Relaxed structures: Mg2SbN3

In Mg2SbN3, every Sb atom was replaced by Cr, Nb or Mo. Each began in the structure of Mg2SbN3, and the atoms and the lattice relaxed within its symmetry.

Mg2SbN3 (C2/c), relaxed in SOGGA (VASP):
{"group": "C2/c", "cell": {"a": 9.658, "b": 6.301, "c": 5.716, "beta": 119.15}, "sites": [["Mg", "8f", 0.161, 0.0816, 0.0781], ["N", "4e", 0, 0.0946, 0.25], ["N", "8f", 0.1567, 0.4237, 0.0781], ["Sb", "4e", 0, 0.4088, 0.25]]}

Mg2SbN3 (C2/c), relaxed in revM06 (VASP):
{"group": "C2/c", "cell": {"a": 9.641, "b": 6.252, "c": 5.699, "beta": 119.47}, "sites": [["Mg", "8f", 0.1608, 0.0815, 0.0784], ["N", "4e", 0, 0.0965, 0.25], ["N", "8f", 0.1552, 0.4244, 0.0771], ["Sb", "4e", 0, 0.4094, 0.25]]}

Mg2SbN3 (C2/c), relaxed in AM05 (SIESTA):
{"group": "C2/c", "cell": {"a": 9.815, "b": 6.338, "c": 5.798, "beta": 119.62}, "sites": [["Mg", "8f", 0.1606, 0.082, 0.0799], ["N", "4e", 0, 0.0936, 0.25], ["N", "8f", 0.157, 0.4235, 0.0794], ["Sb", "4e", 0, 0.409, 0.25]]}

Mg2CrN3 (C2/c), spin-polarized, unstable to distortion according to a learned potential, relaxed in SOGGA (VASP):
{"group": "C2/c", "cell": {"a": 9.196, "b": 5.932, "c": 5.439, "beta": 118.39}, "sites": [["Cr", "4e", 0, 0.4127, 0.25], ["Mg", "8f", 0.1689, 0.0847, 0.0822], ["N", "4e", 0, 0.1176, 0.25], ["N", "8f", 0.1475, 0.436, 0.0591]]}

Mg2NbN3 (C2/c), relaxed in r2SCAN (our DFT code):
{"group": "C2/c", "cell": {"a": 9.485, "b": 6.153, "c": 5.701, "beta": 117.83}, "sites": [["Mg", "8f", 0.1649, 0.0806, 0.0772], ["N", "4e", 0, 0.0994, 0.25], ["N", "8f", 0.1563, 0.4304, 0.0736], ["Nb", "4e", 0, 0.4106, 0.25]]}

Mg2NbN3 (C2/c), relaxed in PBEsol (our DFT code):
{"group": "C2/c", "cell": {"a": 9.45, "b": 6.146, "c": 5.685, "beta": 117.62}, "sites": [["Mg", "8f", 0.1649, 0.0805, 0.0772], ["N", "4e", 0, 0.0996, 0.25], ["N", "8f", 0.1561, 0.4306, 0.0735], ["Nb", "4e", 0, 0.4112, 0.25]]}

Mg2NbN3 (C2/c), relaxed in SOGGA (VASP):
{"group": "C2/c", "cell": {"a": 9.424, "b": 6.129, "c": 5.672, "beta": 117.53}, "sites": [["Mg", "8f", 0.1649, 0.0804, 0.0772], ["N", "4e", 0, 0.0993, 0.25], ["N", "8f", 0.1562, 0.4307, 0.0736], ["Nb", "4e", 0, 0.4113, 0.25]]}

Mg2NbN3 (C2/c), relaxed in revM06 (VASP):
{"group": "C2/c", "cell": {"a": 9.472, "b": 6.104, "c": 5.682, "beta": 117.98}, "sites": [["Mg", "8f", 0.1651, 0.0807, 0.077], ["N", "4e", 0, 0.1002, 0.25], ["N", "8f", 0.1559, 0.4312, 0.0735], ["Nb", "4e", 0, 0.4103, 0.25]]}

Mg2MoN3 (C2/c), unstable to distortion according to a learned potential, relaxed in SOGGA (VASP):
{"group": "C2/c", "cell": {"a": 9.493, "b": 6.138, "c": 5.4, "beta": 117.54}, "sites": [["Mg", "8f", 0.1651, 0.082, 0.0784], ["Mo", "4e", 0, 0.4213, 0.25], ["N", "4e", 0, 0.1146, 0.25], ["N", "8f", 0.16, 0.4239, 0.0711]]}

Mg2MoN3 (C2/c), unstable to distortion according to a learned potential, relaxed in AM05 (SIESTA):
{"group": "C2/c", "cell": {"a": 9.575, "b": 6.191, "c": 5.428, "beta": 117.63}, "sites": [["Mg", "8f", 0.1651, 0.0821, 0.078], ["Mo", "4e", 0, 0.4218, 0.25], ["N", "4e", 0, 0.1153, 0.25], ["N", "8f", 0.1592, 0.4238, 0.071]]}

Mg2NbN3 (C2/c), held on the lattice of Mg2SbN3, relaxed in r2SCAN (our DFT code):
{"group": "C2/c", "cell": {"a": 9.679, "b": 6.285, "c": 5.727, "beta": 119.31}, "sites": [["Mg", "8f", 0.164, 0.0832, 0.0777], ["N", "4e", 0, 0.1035, 0.25], ["N", "8f", 0.1548, 0.4283, 0.0744], ["Nb", "4e", 0, 0.4104, 0.25]]}

Mg2NbN3 (C2/c), held on the lattice of Mg2SbN3, relaxed in PBEsol (our DFT code):
{"group": "C2/c", "cell": {"a": 9.696, "b": 6.297, "c": 5.733, "beta": 119.32}, "sites": [["Mg", "8f", 0.1639, 0.0834, 0.078], ["N", "4e", 0, 0.1044, 0.25], ["N", "8f", 0.154, 0.4286, 0.0745], ["Nb", "4e", 0, 0.4111, 0.25]]}

Mg2NbN3 (C2/c), held on the lattice of Mg2SbN3, relaxed in SOGGA (VASP):
{"group": "C2/c", "cell": {"a": 9.658, "b": 6.301, "c": 5.716, "beta": 119.15}, "sites": [["Mg", "8f", 0.164, 0.0835, 0.0777], ["N", "4e", 0, 0.1048, 0.25], ["N", "8f", 0.1541, 0.4286, 0.0741], ["Nb", "4e", 0, 0.4111, 0.25]]}

Mg2NbN3 (C2/c), held on the lattice of Mg2SbN3, relaxed in HSE06 (our DFT code):
{"group": "C2/c", "cell": {"a": 9.671, "b": 6.268, "c": 5.714, "beta": 119.35}, "sites": [["Mg", "8f", 0.164, 0.0832, 0.0777], ["N", "4e", 0, 0.105, 0.25], ["N", "8f", 0.1538, 0.4291, 0.074], ["Nb", "4e", 0, 0.4105, 0.25]]}
